Relaxed structures: amorphous Al54Ta25La14Si7 oxide

A learned potential made each cell by melting and quenching, and DFT then relaxed it at 0 K.

A cell of the glass, with its volume free (Al20La5O66Si3Ta9), relaxed in r2SCAN+rVV10:
103
Lattice="11.1586 0 0 0 11.1586 0 0 0 11.1586" pbc="T T T"
Al 9.568 3.187 0.407
O 2.768 8.85 0.43
O 7.763 10.551 0.394
O 1.207 6.406 0.825
Al 7.084 8.833 0.79
O 3.455 0.421 0.875
Al 6.975 3.069 0.883
Al 2.873 2.085 0.959
O 8.345 4.383 1.012
O 0.458 10.868 1.005
O 6.228 1.517 1.347
O 6.405 7.236 1.259
O 5.608 9.843 1.273
Ta 3.672 9.933 1.619
O 10.283 2.436 1.82
Al 0.311 1.11 2.01
Ta 6.96 0.062 2.164
O 3.967 2.916 2.17
O 4.532 5.493 2.171
O 1.722 2.05 2.337
Ta 0.07 6.618 2.3
O 6.507 3.849 2.535
O 9.293 6.48 2.515
O 7.965 9.153 2.451
Al 8.083 5.029 2.699
Al 5.429 6.867 2.729
O 8.445 0.926 2.821
Si 4.864 4.063 2.802
O 0.29 8.362 2.755
O 4.343 8.352 2.86
O 2.53 10.214 3.116
O 0.738 5.578 3.618
O 7.088 6.321 3.649
O 10.992 0.683 3.686
O 8.973 3.935 3.744
O 5.902 11.11 3.764
Ta 9.541 2.161 3.932
Ta 8.236 7.923 3.868
Al 1.304 9.247 3.884
La 2.32 2.795 4.393
O 4.635 3.894 4.446
Si 3.836 8.126 4.436
O 4.69 6.75 4.519
O 2.249 7.888 4.556
O 7.006 8.773 4.981
O 9.662 8.016 5.062
O 8.363 1.6 5.225
O 0.406 9.805 5.238
Al 5.824 10.099 5.223
La 6.26 2.258 5.312
O 10.893 2.34 5.386
O 4.339 9.256 5.437
Al 0.278 0.437 5.469
La 0.945 6.265 5.948
O 1.922 0.956 5.978
O 1.456 4.084 6.029
O 7.212 4.232 6.253
La 5.591 5.771 6.33
O 6.03 0.214 6.379
Al 10.275 9.22 6.43
O 10.305 11.073 6.811
Al 11.137 3.32 6.896
O 3.157 6.297 7.096
O 0.144 8.109 7.439
O 8.767 8.96 7.404
O 10.652 4.934 7.485
O 9.436 2.591 7.637
Al 2.264 1.214 7.698
Al 7.92 3.528 7.715
O 3.853 1.962 7.914
O 6.553 2.358 7.878
Al 6.333 0.454 8.083
Al 9.56 0.883 8.069
O 0.91 2.352 8.113
O 6.457 7.063 8.115
O 5.957 9.862 8.433
Ta 7.328 8.663 8.515
O 4.765 4.614 8.581
O 8.032 0.248 8.722
Ta 3.142 5.659 8.839
O 2.028 0.001 8.952
O 8.173 4.772 8.956
Si 0.191 7.833 9.047
Al 9.894 5.144 9.056
O 1.887 4.453 9.34
Ta 4.915 2.675 9.364
O 1.709 7.202 9.367
O 10.237 6.78 9.547
O 10.388 0.719 9.623
Al 0.9 3.056 9.745
O 5.847 0.996 9.813
O 0.142 9.209 9.896
O 10.541 3.882 10.25
O 7.582 8.221 10.338
Ta 0.701 11.018 10.295
Al 7.558 0.682 10.403
La 6.432 5.921 10.379
O 3.893 6.499 10.407
O 3.616 2.756 10.624
O 6.049 3.696 10.699
O 1.297 1.86 10.948
O 8.251 2.155 11.024
Al 2.395 7.269 11.033

A cell of the glass, with its volume free (Al20La5O64Si2Ta9), relaxed in r2SCAN+rVV10:
100
Lattice="10.8231 0 0 0 10.8231 0 0 0 10.8231" pbc="T T T"
Ta 5.815 4.838 0.081
O 6.608 6.577 0.248
Al 6.75 10.475 0.23
O 1.286 4.721 0.333
O 2.417 7.752 0.398
Al 0.708 8.16 0.493
O 5.823 9.053 0.512
O 2.839 2.025 0.65
O 5.432 0.784 0.743
O 10.761 1.693 0.659
Al 9.344 2.703 0.677
O 0.334 9.834 0.819
Ta 1.538 0.663 1.06
O 8.285 10.669 1.05
O 4.25 4.8 1.15
O 7.036 4.244 1.365
O 3.007 10.25 1.416
O 9.691 4.281 1.536
Al 6.208 7.72 1.563
O 0.027 7.005 1.668
Ta 0.599 5.213 1.999
Al 3.047 7.404 1.984
O 8.398 2.206 2.124
Si 8.21 0.607 2.507
O 2.423 5.856 2.51
O 4.714 7.446 2.482
Al 5.23 1.006 2.562
O 7.571 7.618 2.61
O 4.679 2.66 2.678
Al 8.238 3.96 2.702
Ta 3.541 4.103 2.792
O 1.365 0.446 3.011
O 1.636 3.579 3.042
O 6.747 0.413 3.106
O 2.209 8.383 3.189
Al 2.735 10.066 3.27
O 9.398 0.123 3.447
O 4.07 0.33 3.676
O 0.132 5.511 3.918
O 7.5 5.008 3.955
La 10.543 8.026 4.04
Al 7.399 6.79 4.106
Al 0.045 0.578 4.197
O 9.376 3.494 4.166
O 4.209 4.848 4.363
Ta 0.59 3.827 4.898
O 0.546 1.982 5.047
La 4.054 7.456 5.02
O 8.788 7.236 5.109
O 0.296 10.001 5.147
O 3.019 9.701 5.229
O 6.262 7.405 5.32
O 6.963 2.6 5.394
Al 3.819 0.539 5.485
Ta 8.18 3.929 5.654
O 4.021 2.335 5.769
O 2.096 4.243 5.859
Al 3.901 4.178 6.074
O 1.251 7.783 6.125
O 5.441 0.308 6.18
Al 1.538 9.684 6.315
Al 5.666 2.163 6.545
O 10.232 4.02 6.512
O 7.441 5.393 6.55
Al 7.78 7.425 6.617
O 2.366 0.502 6.822
O 4.053 5.94 6.813
O 7.803 9.262 6.845
O 5.336 3.86 7.181
O 8.398 3.01 7.607
O 9.641 7.084 7.588
Ta 6.507 10.306 7.641
O 0.511 9.552 7.85
Si 9.971 3.19 7.948
Al 5.996 5.439 7.876
Ta 0.596 7.633 7.947
O 6.448 1.501 8.04
O 0.006 1.808 8.179
O 6.927 7.023 8.176
O 5.152 9.248 8.169
Ta 2.081 1.414 8.449
Al 3.333 6.398 8.364
O 2.706 8.057 8.399
O 1.601 5.893 8.512
O 2.229 3.249 8.743
O 3.836 1.014 9.138
Al 7.158 2.782 9.057
O 10.299 4.23 9.157
O 7.091 4.617 9.232
O 4.678 5.719 9.291
O 7.431 10.36 9.424
Al 1.21 4.484 9.456
La 8.565 6.469 9.631
La 9.835 10.745 9.744
O 1.529 0.245 9.843
O 10.648 7.859 9.84
La 3.77 9.357 10.017
O 8.483 2.199 10.088
O 5.572 3.006 10.123
Al 4.378 1.853 10.609

A cell of the glass, with its volume free (Al18La5O63Si3Ta9), relaxed in r2SCAN+rVV10:
98
Lattice="10.7697 0 0 0 10.7697 0 0 0 10.7697" pbc="T T T"
Ta 8.687 2.033 0.096
O 1.807 3.482 0.315
Al 0.279 4.466 0.372
Al 8.226 5.51 0.368
O 5.204 7.488 0.421
La 2.621 0.542 0.483
O 6.818 1.486 0.486
O 4.906 10.266 0.525
O 9.943 5.84 0.568
O 7.649 9.692 0.729
O 9.989 3.227 1.076
O 3.761 4.88 1.234
O 9.318 0.873 1.448
La 5.854 3.471 1.376
La 0.388 7.665 1.477
Al 4.795 8.777 1.583
O 7.148 5.516 1.768
O 3.654 2.154 1.905
O 3.228 7.791 2.067
Al 2.256 3.288 2.171
O 1.187 4.97 2.19
O 1.13 1.865 2.338
Al 7.855 9.238 2.395
Al 3.56 6.1 2.468
O 9.257 8.212 2.565
O 6.286 8.409 2.57
Ta 10.059 2.109 2.841
O 3.936 10.083 2.796
O 8.031 2.635 2.894
Al 6.612 6.677 2.937
O 1.265 9.354 3.113
O 5.015 6.181 3.489
Al 2.893 8.851 3.511
O 5.56 3.064 3.688
O 10.413 3.665 4.012
O 2.594 6.099 4.018
O 10.09 0.748 4.086
La 4.01 1.242 4.083
Si 7.013 2.51 4.141
O 2.483 3.51 4.073
Ta 0.799 5.143 4.135
O 8.117 9.629 4.145
O 10.48 6.592 4.19
O 7.709 6.786 4.29
O 6.571 0.916 4.409
Al 9.198 7.945 4.419
Al 0.495 10.276 4.383
Al 4.163 6.654 5.041
O 3.537 8.326 5.033
O 1.821 0.433 5.145
O 10.535 9.012 5.324
Si 7.31 10.486 5.267
O 7.601 3.125 5.452
Al 2.844 4.034 5.728
Al 7.295 6.812 5.993
O 4.099 5.155 6.091
O 6.264 9.647 6.065
O 1.333 4.964 6.22
O 5.558 7.027 6.195
O 8.317 0.472 6.339
O 8.679 7.783 6.302
O 3.984 0.549 6.747
O 3.025 2.693 6.789
Al 10.111 8.485 6.949
Ta 2.075 0.79 7.018
Al 7.436 3.662 7.049
O 7.217 5.379 7.001
O 0.302 1.753 7.294
Al 5.395 5.459 7.327
La 4.543 8.989 7.344
O 5.69 3.495 7.614
O 1.702 9.819 7.565
O 2.746 7.256 7.672
O 8.831 2.955 7.809
Ta 9.299 0.776 7.891
O 0.242 7.384 7.94
Ta 1.577 5.885 8.08
O 9.955 9.849 8.059
Ta 4.415 2.139 8.31
Al 10.489 3.114 8.393
O 5.507 0.743 8.8
O 2.938 4.777 8.785
O 5.251 6.396 8.792
O 2.675 1.342 8.924
O 0.272 4.559 9.138
Ta 1.646 8.596 9.205
O 6.271 8.843 9.208
O 8.069 0.664 9.328
O 10.191 1.818 9.583
O 3.294 9.264 9.562
Si 6.087 7.287 9.863
O 4.453 3.001 10.038
O 1.581 6.828 10.017
O 7.555 6.682 10.066
Ta 6.484 10.49 10.299
Al 3.235 4.24 10.409
O 7.885 3.802 10.611
O 0.878 9.465 10.681

A cell of the glass, with its volume free (Al20La5O64Si2Ta9), relaxed in r2SCAN+rVV10:
100
Lattice="10.8708 0 0 0 10.8708 0 0 0 10.8708" pbc="T T T"
O 0.093 2.909 0.097
O 6.602 3.787 0.11
O 1.968 8.542 0.105
Al 10.361 1.231 0.329
Al 2.663 5.055 0.328
O 10.058 5.863 0.349
O 4.03 6.208 0.437
Al 3.431 2.064 0.561
O 0.504 10.681 0.562
O 8.381 7.96 0.792
O 7.561 10.538 0.918
O 4.914 1.864 1.508
O 5.477 8.987 1.569
O 1.514 4.9 1.653
O 2.154 2.049 1.755
Ta 6.089 3.294 1.785
Ta 1.38 9.514 1.758
O 9.932 1.651 2.033
Al 0.799 3.168 1.956
Ta 7.368 9.068 2.021
Al 4.81 6.219 2.076
O 6.474 6.808 2.18
O 3.143 9.97 2.183
O 10.198 4.149 2.399
O 4.897 4.536 2.528
Al 0.146 5.85 2.506
O 0.493 7.927 2.487
O 7.338 1.963 2.669
O 9.21 9.736 2.685
O 7.657 4.366 2.75
O 3.741 7.359 2.901
O 9.448 6.508 3.043
Al 10 0.319 3.22
Al 7.726 6.132 3.217
O 0.781 10.632 3.234
Ta 8.978 3.079 3.419
Ta 4.59 8.954 3.437
Al 9.747 8.211 3.515
O 6.333 10.223 3.494
O 0.808 2.796 3.853
O 7.9 8.102 3.901
La 2.669 1.166 4.037
O 0.844 5.732 4.214
Ta 6.633 1.1 4.338
O 9.171 1.296 4.423
O 4.94 1.649 4.506
O 3.608 9.848 4.735
O 7.177 5.893 4.895
O 5.47 7.984 4.855
O 7.343 2.951 5.001
O 9.584 4.003 5.034
O 10.164 8.902 5.076
Ta 0.672 3.923 5.407
O 2.666 3.686 5.491
Al 1.572 6.695 5.465
Al 7.176 7.62 5.487
O 3.275 6.276 5.678
O 1.151 0.341 5.798
Al 6.808 4.441 5.763
O 7.212 0.505 6.005
O 1.634 8.343 6.056
O 5.175 4.491 6.199
Si 3.629 4.768 6.222
Ta 0.34 9.742 6.372
La 4.102 8.449 6.721
O 0.252 2.787 6.775
O 0.898 5.599 6.75
O 6.76 8.858 6.845
La 8.899 2.272 6.913
O 8.197 6.947 7.03
Al 7.601 10.329 7.332
O 9.436 10.451 7.287
O 7.546 4.31 7.387
O 4.101 10.573 7.582
O 3.299 4.846 7.838
Al 8.648 5.524 8.014
Al 1.867 5.735 8.246
Al 7.207 7.798 8.33
O 5.098 2.54 8.362
O 0.641 9.662 8.405
O 7.093 0.76 8.515
O 2.32 7.415 8.558
O 9.862 4.526 8.711
O 5.536 7.346 8.724
Ta 4.87 0.775 8.848
O 8.04 9.278 9.027
Al 9.807 9.86 9.024
La 5.345 4.594 9.155
O 8.125 6.546 9.466
Al 1.155 8.338 9.466
O 10.261 8.117 9.813
O 1.439 5.23 9.865
O 9.323 0.454 9.965
O 5.716 10.274 9.983
O 3.493 0.89 10.126
Al 7.472 10.728 10.056
Al 10.711 4.496 10.221
La 4.3 8.496 10.515
Si 9.201 7.084 10.609
O 3.571 3.66 10.711

A cell of the glass, with its volume free (Al20La5O66Si3Ta9), relaxed in r2SCAN+rVV10:
103
Lattice="11.098 0 0 0 11.098 0 0 0 11.098" pbc="T T T"
O 10.302 7.43 0.248
Ta 10.392 9.266 0.349
O 6.693 10.533 0.678
Ta 2.763 9.204 0.753
O 2.161 7.339 1.004
O 4.536 8.256 1.161
O 3.177 10.993 1.214
Al 6.212 8.818 1.254
O 9.507 2.896 1.41
La 0.509 5.753 1.493
Ta 5.149 3.618 1.614
O 4.553 5.401 1.622
O 7.507 7.661 1.828
O 6.93 4.05 1.936
O 9.013 5.5 1.864
O 9.917 9.677 2.06
O 5.539 1.716 2.206
Al 6.449 0.168 2.265
O 2.255 9.254 2.71
O 0.796 0.724 2.826
Al 2.379 11.04 2.811
O 3.657 3.174 2.944
Ta 8.606 3.787 2.907
O 5.722 9.75 2.924
O 8.052 0.118 3.084
O 0.769 3.343 3.155
O 2.1 5.654 3.176
La 3.711 7.271 3.215
Ta 8.373 6.805 3.335
O 10.362 7.122 3.365
Si 0.181 1.938 3.697
Al 2.28 4.034 3.725
Al 9.374 9.942 3.713
Al 4.656 1.893 3.863
O 9.638 2.251 3.859
O 6.57 6.375 3.973
O 3.557 0.479 4.067
O 7.334 2.987 4.181
O 8.857 5.104 4.246
O 6.005 0.76 4.386
O 8.292 8.584 4.357
Al 5.052 10.286 4.534
Ta 7.875 1.263 4.69
O 10.931 9.473 4.663
Al 0.033 7.736 4.799
O 3.903 9.044 4.976
O 9.354 0.026 5.125
O 0.595 1.478 5.233
O 4.77 2.965 5.267
O 4.094 6.134 5.406
O 1.694 7.391 5.414
O 2.153 4.097 5.465
Al 5.83 6.076 5.521
Al 11.022 10.972 5.773
Al 7.439 8.779 5.933
Al 2.501 8.919 5.923
Al 2.496 5.74 6.034
O 6.189 10.001 6
O 10.159 7.129 6.16
O 1.477 10.325 6.401
O 6.649 7.34 6.454
O 7.579 1.071 6.574
La 2.46 1.978 6.766
O 6.187 4.983 6.883
O 4.752 1.196 7.115
Ta 5.364 3.153 7.083
O 8.711 9.295 7.087
O 10.318 0.497 7.504
Al 5.949 11.076 7.494
Al 8.65 11.053 7.533
O 1.919 5.666 7.692
O 2.823 8.844 7.677
O 3.815 3.619 7.88
Ta 9.824 7.677 7.864
Al 6.459 6.455 8.065
Al 1.425 9.952 8.198
O 0.707 3.048 8.305
O 4.863 7.262 8.428
O 0.055 8.888 8.441
O 6.57 2.712 8.465
O 8.124 7.055 8.546
O 5.068 9.98 8.548
Si 4.166 8.703 8.625
O 7.333 10.946 8.713
O 1.532 0.501 8.752
Al 0.045 1.446 8.813
O 10.58 6.144 8.763
Ta 0.863 4.844 9.008
O 6.269 5.445 9.595
Al 6.56 3.71 9.841
O 3.365 8.642 10.034
O 10.025 1.78 10.094
Al 7.276 9.953 10.185
O 9.057 9.776 10.27
O 2.013 5.128 10.434
O 8.171 3.776 10.477
O 10.696 4.307 10.629
La 4.024 6.281 10.603
O 6.668 8.333 10.6
Si 9.606 3.121 10.897
O 5.158 3.37 10.888
La 8.148 6.392 10.884
O 1.046 9.764 11.009

A cell of the glass, with its volume free (Al19La6O64Si2Ta9), relaxed in r2SCAN+rVV10:
100
Lattice="10.8819 0 0 0 10.8819 0 0 0 10.8819" pbc="T T T"
O 2.283 2.103 0.053
O 3.254 10.422 0.112
O 0.052 0.458 0.182
Ta 1.099 7.422 0.179
La 4.877 8.461 0.249
O 5.896 2.196 0.272
O 7.406 7.449 0.34
O 10.164 6.704 0.702
O 8.037 3.666 0.764
Al 9.341 5.044 0.803
O 1.783 5.571 0.811
O 9.071 9.42 1.099
Al 8.801 7.607 1.473
O 8.719 1.309 1.634
O 10.383 3.823 1.571
O 3.427 3.973 1.589
O 4.319 6.441 1.593
O 6.334 10.244 1.691
La 1.78 0.039 1.817
O 1.348 8.425 1.792
Si 3.001 5.557 1.912
O 4.223 1.124 1.966
Al 8.048 10.626 1.952
La 6.188 4.984 2.145
O 8.386 5.801 2.12
O 3.975 9.101 2.42
Ta 9.218 2.799 2.641
Al 3.61 2.627 2.72
O 2.063 2.07 3.223
O 9.203 7.816 3.213
Ta 5.031 10.459 3.162
O 7.492 3.239 3.404
O 2.415 5.818 3.371
O 8.366 10.463 3.664
O 4.809 3.353 3.792
O 10.307 1.972 3.881
Al 8.646 6.246 3.947
O 6.849 6.358 4.034
La 2.255 8.211 4.108
O 9.65 4.743 4.192
Al 9.486 9.225 4.2
O 6.212 0.789 4.3
O 3.496 10.778 4.302
Al 6.267 2.534 4.415
O 5.993 9.233 4.445
O 0.246 9.731 4.446
Al 0.998 2.238 4.601
O 4.176 7.202 4.932
Al 5.882 7.517 4.894
Al 7.263 10.339 5.17
O 1.153 3.849 5.274
La 3.31 5.097 5.49
O 9.416 6.716 5.644
Ta 10.741 5.22 5.726
O 8.471 9.091 5.657
O 1.441 1.026 5.773
O 1.322 6.469 5.932
Al 3.01 0.222 5.968
O 6.505 2.707 6.105
Al 0.419 10.372 6.186
O 2.207 9.587 6.321
O 6.413 7.342 6.541
O 9.762 0.504 6.627
O 3.751 3.142 6.563
O 4.464 0.564 6.945
Al 9.201 8.044 6.882
O 6.997 10.731 7.015
O 10.744 8.894 7.097
Ta 5.183 2.503 7.427
O 10.214 4.598 7.376
O 4.132 6.213 7.652
Si 5.327 7.332 7.683
Al 5.479 10.357 7.913
Ta 8.605 0.782 8.037
La 1.855 8 8.007
O 4.692 8.796 7.954
O 5.86 4.057 8.411
O 8.584 7.547 8.389
O 1.308 0.714 8.463
O 7.104 1.963 8.681
O 9.713 2.032 9.019
Al 10.512 5.017 9.036
O 4.153 1.978 9.07
O 5.972 6.804 9.128
Al 4.807 5.268 9.206
O 0.645 6.401 9.272
O 8.836 10.347 9.281
Al 7.768 6.756 9.634
Ta 0.622 1.728 9.736
O 3.345 4.612 9.682
O 5.489 10.664 9.675
O 0.662 3.761 9.825
O 8.85 5.193 9.854
Ta 6.954 3.33 10.133
O 0.364 8.877 10.074
O 2.83 7.706 10.259
Al 9.963 9.927 10.541
Ta 4.364 1.037 10.622
O 5.934 4.854 10.658
Al 2.232 3.983 10.772
